Relaxed structures from a DFT study of SiBrI adsorbed on Si-terminated C49-TiSi2(021) (axes a < c < b)

They can include metastable forms and reference structures, such as a clean host or a free molecule. Learned potentials proposed many of the starting structures, and made any amorphous part.

A slab (BrISi61Ti30), relaxed in rev-vdW-DF2 with the first 50 atoms held:
93
Lattice="11.7086 0 0 -1.6479 11.592 0 0 0 25" pbc="T T F"
Si 1.822 2.099 6
Si 10.859 4.418 6
Si 8.188 6.736 6
Si 5.517 9.055 6
Si 2.845 11.373 6
Si 8.806 2.053 6.371
Si 6.135 4.371 6.371
Si 3.464 6.689 6.371
Si 0.793 9.008 6.371
Si 9.83 11.326 6.371
Ti 7.108 0.096 7.026
Ti 4.437 2.414 7.026
Ti 1.766 4.732 7.026
Ti -0.906 7.051 7.026
Ti 8.132 9.369 7.026
Ti 11.299 2.226 7.299
Ti 8.627 4.544 7.299
Ti 5.956 6.863 7.299
Ti 3.285 9.181 7.299
Ti 0.614 11.499 7.299
Si 9.6 0.269 7.954
Si 6.929 2.587 7.954
Si 4.258 4.906 7.954
Si 1.586 7.224 7.954
Si -1.085 9.543 7.954
Si 4.876 0.222 8.325
Si 2.205 2.541 8.325
Si -0.466 4.859 8.325
Si 8.571 7.177 8.325
Si 5.9 9.496 8.325
Si 0.732 0.844 9.162
Si 9.77 3.162 9.162
Si 7.098 5.481 9.162
Si 4.427 7.799 9.162
Si 1.756 10.117 9.162
Si 7.717 0.797 9.533
Si 5.045 3.115 9.533
Si 2.374 5.434 9.533
Si -0.297 7.752 9.533
Si 8.74 10.07 9.533
Ti 3.347 1.158 10.188
Ti 0.676 3.477 10.188
Ti 9.713 5.795 10.188
Ti 7.042 8.114 10.188
Ti 4.371 10.432 10.188
Ti 10.209 0.97 10.46
Ti 7.538 3.289 10.46
Ti 4.866 5.607 10.46
Ti 2.195 7.926 10.46
Ti -0.476 10.244 10.46
Si 5.846 1.323 11.145
Si 3.172 3.65 11.133
Si 0.508 5.974 11.126
Si 9.538 8.299 11.145
Si 6.86 10.62 11.121
Si 1.152 1.318 11.506
Si 10.181 3.631 11.5
Si 7.482 5.904 11.489
Si 4.798 8.245 11.483
Si 2.154 10.59 11.502
Si 8.707 1.941 12.317
Si 6.016 4.213 12.316
Si 3.341 6.562 12.323
Si 0.671 8.892 12.32
Si 9.753 11.216 12.319
Si 3.923 1.819 12.804
Si 1.255 4.139 12.805
Si 10.338 6.45 12.82
Si 7.571 8.833 12.821
Si 4.963 11.067 12.866
Ti 11.258 2.18 13.317
Ti 8.587 4.443 13.341
Ti 5.872 6.758 13.289
Ti 3.186 9.128 13.315
Ti 0.57 11.437 13.341
Ti 6.46 2.024 13.618
Ti 3.781 4.365 13.611
Ti 1.122 6.682 13.613
Ti 10.132 9.016 13.631
Ti 7.534 11.368 13.574
Si 8.336 6.906 14.107
Si 4.771 0.127 14.364
Si 2.128 2.447 14.365
Si -0.53 4.747 14.377
Si 5.597 9.142 14.392
Si 8.911 2.15 14.639
Si 6.203 4.441 14.634
Si 3.558 6.804 14.644
Si 0.88 9.103 14.629
Si 9.942 11.493 14.629
Si 7.03 10.356 15.8
I 9.022 8.251 16.301
Br 6.371 10.68 17.921

A slab (BrISi61Ti30), relaxed in rev-vdW-DF2 with the first 50 atoms held:
93
Lattice="11.7086 0 0 -1.6479 11.592 0 0 0 25" pbc="T T F"
Si 1.822 2.099 6
Si 10.859 4.418 6
Si 8.188 6.736 6
Si 5.517 9.055 6
Si 2.845 11.373 6
Si 8.806 2.053 6.371
Si 6.135 4.371 6.371
Si 3.464 6.689 6.371
Si 0.793 9.008 6.371
Si 9.83 11.326 6.371
Ti 7.108 0.096 7.026
Ti 4.437 2.414 7.026
Ti 1.766 4.732 7.026
Ti -0.906 7.051 7.026
Ti 8.132 9.369 7.026
Ti 11.299 2.226 7.299
Ti 8.627 4.544 7.299
Ti 5.956 6.863 7.299
Ti 3.285 9.181 7.299
Ti 0.614 11.499 7.299
Si 9.6 0.269 7.954
Si 6.929 2.587 7.954
Si 4.258 4.906 7.954
Si 1.586 7.224 7.954
Si -1.085 9.543 7.954
Si 4.876 0.222 8.325
Si 2.205 2.541 8.325
Si -0.466 4.859 8.325
Si 8.571 7.177 8.325
Si 5.9 9.496 8.325
Si 0.732 0.844 9.162
Si 9.77 3.162 9.162
Si 7.098 5.481 9.162
Si 4.427 7.799 9.162
Si 1.756 10.117 9.162
Si 7.717 0.797 9.533
Si 5.045 3.115 9.533
Si 2.374 5.434 9.533
Si -0.297 7.752 9.533
Si 8.74 10.07 9.533
Ti 3.347 1.158 10.188
Ti 0.676 3.477 10.188
Ti 9.713 5.795 10.188
Ti 7.042 8.114 10.188
Ti 4.371 10.432 10.188
Ti 10.209 0.97 10.46
Ti 7.538 3.289 10.46
Ti 4.866 5.607 10.46
Ti 2.195 7.926 10.46
Ti -0.476 10.244 10.46
Si 5.843 1.335 11.137
Si 3.172 3.655 11.133
Si 0.499 5.973 11.137
Si 9.546 8.291 11.136
Si 6.865 10.617 11.136
Si 1.152 1.327 11.513
Si 10.178 3.638 11.515
Si 7.498 5.927 11.49
Si 4.812 8.258 11.49
Si 2.169 10.588 11.515
Si 8.714 1.941 12.326
Si 6.038 4.242 12.318
Si 3.35 6.575 12.318
Si 0.695 8.9 12.326
Si 9.743 11.226 12.306
Si 3.926 1.821 12.816
Si 1.251 4.143 12.816
Si 10.325 6.468 12.823
Si 7.623 8.784 12.758
Si 4.951 11.132 12.823
Ti 11.255 2.173 13.334
Ti 5.884 6.78 13.263
Ti 0.567 11.449 13.334
Ti 8.579 4.497 13.362
Ti 3.245 9.127 13.362
Ti 6.466 2.047 13.62
Ti 3.794 4.371 13.61
Ti 1.117 6.69 13.62
Ti 10.154 9.027 13.59
Ti 7.508 11.323 13.59
Si 8.397 7.033 14.307
Si 5.781 9.304 14.307
Si 4.793 0.125 14.37
Si 2.127 2.451 14.364
Si -0.551 4.763 14.37
Si 8.892 2.144 14.64
Si 6.212 4.476 14.64
Si 3.557 6.78 14.64
Si 0.871 9.106 14.64
Si 9.917 11.426 14.618
Si 7.185 8.279 15.952
I 5.862 6.754 17.477
Br 8.297 9.56 17.466

A slab (BrISi61Ti30), relaxed in rev-vdW-DF2 with the first 50 atoms held:
93
Lattice="11.7086 0 0 -1.6479 11.592 0 0 0 25" pbc="T T F"
Si 1.822 2.099 6
Si 10.859 4.418 6
Si 8.188 6.736 6
Si 5.517 9.055 6
Si 2.845 11.373 6
Si 8.806 2.053 6.371
Si 6.135 4.371 6.371
Si 3.464 6.689 6.371
Si 0.793 9.008 6.371
Si 9.83 11.326 6.371
Ti 7.108 0.096 7.026
Ti 4.437 2.414 7.026
Ti 1.766 4.732 7.026
Ti -0.906 7.051 7.026
Ti 8.132 9.369 7.026
Ti 11.299 2.226 7.299
Ti 8.627 4.544 7.299
Ti 5.956 6.863 7.299
Ti 3.285 9.181 7.299
Ti 0.614 11.499 7.299
Si 9.6 0.269 7.954
Si 6.929 2.587 7.954
Si 4.258 4.906 7.954
Si 1.586 7.224 7.954
Si -1.085 9.543 7.954
Si 4.876 0.222 8.325
Si 2.205 2.541 8.325
Si -0.466 4.859 8.325
Si 8.571 7.177 8.325
Si 5.9 9.496 8.325
Si 0.732 0.844 9.162
Si 9.77 3.162 9.162
Si 7.098 5.481 9.162
Si 4.427 7.799 9.162
Si 1.756 10.117 9.162
Si 7.717 0.797 9.533
Si 5.045 3.115 9.533
Si 2.374 5.434 9.533
Si -0.297 7.752 9.533
Si 8.74 10.07 9.533
Ti 3.347 1.158 10.188
Ti 0.676 3.477 10.188
Ti 9.713 5.795 10.188
Ti 7.042 8.114 10.188
Ti 4.371 10.432 10.188
Ti 10.209 0.97 10.46
Ti 7.538 3.289 10.46
Ti 4.866 5.607 10.46
Ti 2.195 7.926 10.46
Ti -0.476 10.244 10.46
Si 3.172 3.662 11.13
Si 0.502 5.975 11.131
Si 9.539 8.293 11.131
Si 6.874 10.611 11.128
Si 5.84 1.332 11.155
Si 1.143 1.331 11.509
Si 10.188 3.643 11.517
Si 7.516 5.962 11.517
Si 4.853 8.274 11.508
Si 2.158 10.582 11.503
Si 8.719 1.947 12.322
Si 6.043 4.269 12.323
Si 3.374 6.579 12.314
Si 9.733 11.221 12.313
Si 0.717 8.922 12.393
Si 3.896 1.856 12.811
Si 1.25 4.144 12.803
Si 10.294 6.465 12.792
Si 7.621 8.776 12.801
Si 4.983 11.073 12.811
Ti 11.254 2.166 13.343
Ti 8.586 4.497 13.339
Ti 5.903 6.81 13.342
Ti 3.268 9.11 13.298
Ti 0.546 11.473 13.302
Ti 6.481 2.07 13.604
Ti 3.78 4.37 13.618
Ti 1.115 6.682 13.592
Ti 10.152 8.999 13.591
Ti 7.487 11.312 13.616
Si 4.819 0.155 14.285
Si 2.086 2.466 14.36
Si -0.544 4.774 14.356
Si 8.495 7.089 14.355
Si 5.842 9.365 14.359
Si 8.894 2.144 14.637
Si 6.215 4.47 14.638
Si 3.519 6.792 14.636
Si 9.92 11.395 14.633
Si 0.804 9.023 14.774
Si 2.118 10.546 15.983
Br 2.527 0.244 17.397
I 3.685 9.338 17.544

A slab (BrISi61Ti30), relaxed in rev-vdW-DF2 with the first 50 atoms held:
93
Lattice="11.7086 0 0 -1.6479 11.592 0 0 0 25" pbc="T T F"
Si 1.822 2.099 6
Si 10.859 4.418 6
Si 8.188 6.736 6
Si 5.517 9.055 6
Si 2.845 11.373 6
Si 8.806 2.053 6.371
Si 6.135 4.371 6.371
Si 3.464 6.689 6.371
Si 0.793 9.008 6.371
Si 9.83 11.326 6.371
Ti 7.108 0.096 7.026
Ti 4.437 2.414 7.026
Ti 1.766 4.732 7.026
Ti -0.906 7.051 7.026
Ti 8.132 9.369 7.026
Ti 11.299 2.226 7.299
Ti 8.627 4.544 7.299
Ti 5.956 6.863 7.299
Ti 3.285 9.181 7.299
Ti 0.614 11.499 7.299
Si 9.6 0.269 7.954
Si 6.929 2.587 7.954
Si 4.258 4.906 7.954
Si 1.586 7.224 7.954
Si -1.085 9.543 7.954
Si 4.876 0.222 8.325
Si 2.205 2.541 8.325
Si -0.466 4.859 8.325
Si 8.571 7.177 8.325
Si 5.9 9.496 8.325
Si 0.732 0.844 9.162
Si 9.77 3.162 9.162
Si 7.098 5.481 9.162
Si 4.427 7.799 9.162
Si 1.756 10.117 9.162
Si 7.717 0.797 9.533
Si 5.045 3.115 9.533
Si 2.374 5.434 9.533
Si -0.297 7.752 9.533
Si 8.74 10.07 9.533
Ti 3.347 1.158 10.188
Ti 0.676 3.477 10.188
Ti 9.713 5.795 10.188
Ti 7.042 8.114 10.188
Ti 4.371 10.432 10.188
Ti 10.209 0.97 10.46
Ti 7.538 3.289 10.46
Ti 4.866 5.607 10.46
Ti 2.195 7.926 10.46
Ti -0.476 10.244 10.46
Si 5.851 1.336 11.136
Si 3.17 3.662 11.136
Si 0.501 5.972 11.137
Si 9.538 8.291 11.134
Si 6.865 10.61 11.137
Si 1.12 1.303 11.491
Si 10.184 3.635 11.516
Si 7.518 5.964 11.513
Si 4.837 8.276 11.516
Si 2.156 10.566 11.491
Si 8.71 1.946 12.325
Si 6.048 4.271 12.304
Si 3.373 6.579 12.325
Si 0.695 8.88 12.318
Si 9.718 11.212 12.318
Si 3.93 1.83 12.76
Si 1.256 4.178 12.822
Si 10.292 6.459 12.816
Si 7.617 8.78 12.816
Si 4.983 11.105 12.822
Ti 8.58 4.495 13.336
Ti 5.913 6.809 13.336
Ti 0.543 11.418 13.27
Ti 11.259 2.173 13.361
Ti 3.238 9.134 13.361
Ti 6.461 2.073 13.589
Ti 3.814 4.37 13.589
Ti 1.124 6.683 13.617
Ti 10.161 9.009 13.615
Ti 7.481 11.327 13.617
Si 4.706 0.082 14.308
Si 2.09 2.352 14.308
Si -0.548 4.763 14.371
Si 8.494 7.089 14.365
Si 5.816 9.401 14.371
Si 8.886 2.151 14.64
Si 6.219 4.468 14.616
Si 3.55 6.782 14.64
Si 0.875 9.109 14.636
Si 9.918 11.422 14.636
Si 3.489 1.322 15.959
Br 0.637 11.527 17.325
I 4.705 2.723 17.655

A slab (BrISi61Ti30), relaxed in rev-vdW-DF2 with the first 50 atoms held:
93
Lattice="11.7086 0 0 -1.6479 11.592 0 0 0 25" pbc="T T F"
Si 1.822 2.099 6
Si 10.859 4.418 6
Si 8.188 6.736 6
Si 5.517 9.055 6
Si 2.845 11.373 6
Si 8.806 2.053 6.371
Si 6.135 4.371 6.371
Si 3.464 6.689 6.371
Si 0.793 9.008 6.371
Si 9.83 11.326 6.371
Ti 7.108 0.096 7.026
Ti 4.437 2.414 7.026
Ti 1.766 4.732 7.026
Ti -0.906 7.051 7.026
Ti 8.132 9.369 7.026
Ti 11.299 2.226 7.299
Ti 8.627 4.544 7.299
Ti 5.956 6.863 7.299
Ti 3.285 9.181 7.299
Ti 0.614 11.499 7.299
Si 9.6 0.269 7.954
Si 6.929 2.587 7.954
Si 4.258 4.906 7.954
Si 1.586 7.224 7.954
Si -1.085 9.543 7.954
Si 4.876 0.222 8.325
Si 2.205 2.541 8.325
Si -0.466 4.859 8.325
Si 8.571 7.177 8.325
Si 5.9 9.496 8.325
Si 0.732 0.844 9.162
Si 9.77 3.162 9.162
Si 7.098 5.481 9.162
Si 4.427 7.799 9.162
Si 1.756 10.117 9.162
Si 7.717 0.797 9.533
Si 5.045 3.115 9.533
Si 2.374 5.434 9.533
Si -0.297 7.752 9.533
Si 8.74 10.07 9.533
Ti 3.347 1.158 10.188
Ti 0.676 3.477 10.188
Ti 9.713 5.795 10.188
Ti 7.042 8.114 10.188
Ti 4.371 10.432 10.188
Ti 10.209 0.97 10.46
Ti 7.538 3.289 10.46
Ti 4.866 5.607 10.46
Ti 2.195 7.926 10.46
Ti -0.476 10.244 10.46
Si 5.843 1.344 11.126
Si 3.168 3.654 11.133
Si 0.486 5.974 11.145
Si 9.549 8.286 11.121
Si 6.875 10.61 11.145
Si 1.144 1.327 11.506
Si 10.181 3.623 11.501
Si 7.487 5.911 11.482
Si 4.793 8.238 11.488
Si 2.162 10.591 11.5
Si 8.709 1.916 12.32
Si 6.027 4.231 12.323
Si 3.325 6.55 12.316
Si 0.696 8.894 12.317
Si 9.732 11.236 12.318
Si 3.922 1.825 12.806
Si 1.248 4.141 12.805
Si 7.679 8.738 12.822
Si 4.931 11.142 12.819
Si 10.257 6.472 12.867
Ti 11.243 2.174 13.341
Ti 8.589 4.439 13.314
Ti 5.864 6.764 13.288
Ti 3.191 9.127 13.34
Ti 0.574 11.454 13.317
Ti 6.458 2.051 13.613
Ti 3.789 4.358 13.61
Ti 1.094 6.681 13.617
Ti 10.196 9.062 13.575
Ti 7.502 11.301 13.631
Si 5.664 9.223 14.109
Si 4.774 0.142 14.377
Si 2.123 2.451 14.364
Si -0.546 4.742 14.363
Si 8.259 6.823 14.396
Si 8.889 2.152 14.628
Si 6.234 4.479 14.644
Si 3.524 6.766 14.633
Si 0.877 9.125 14.639
Si 9.978 11.462 14.628
Si 9.272 8.409 15.796
I 6.891 10.098 16.294
Br 9.677 7.808 17.922
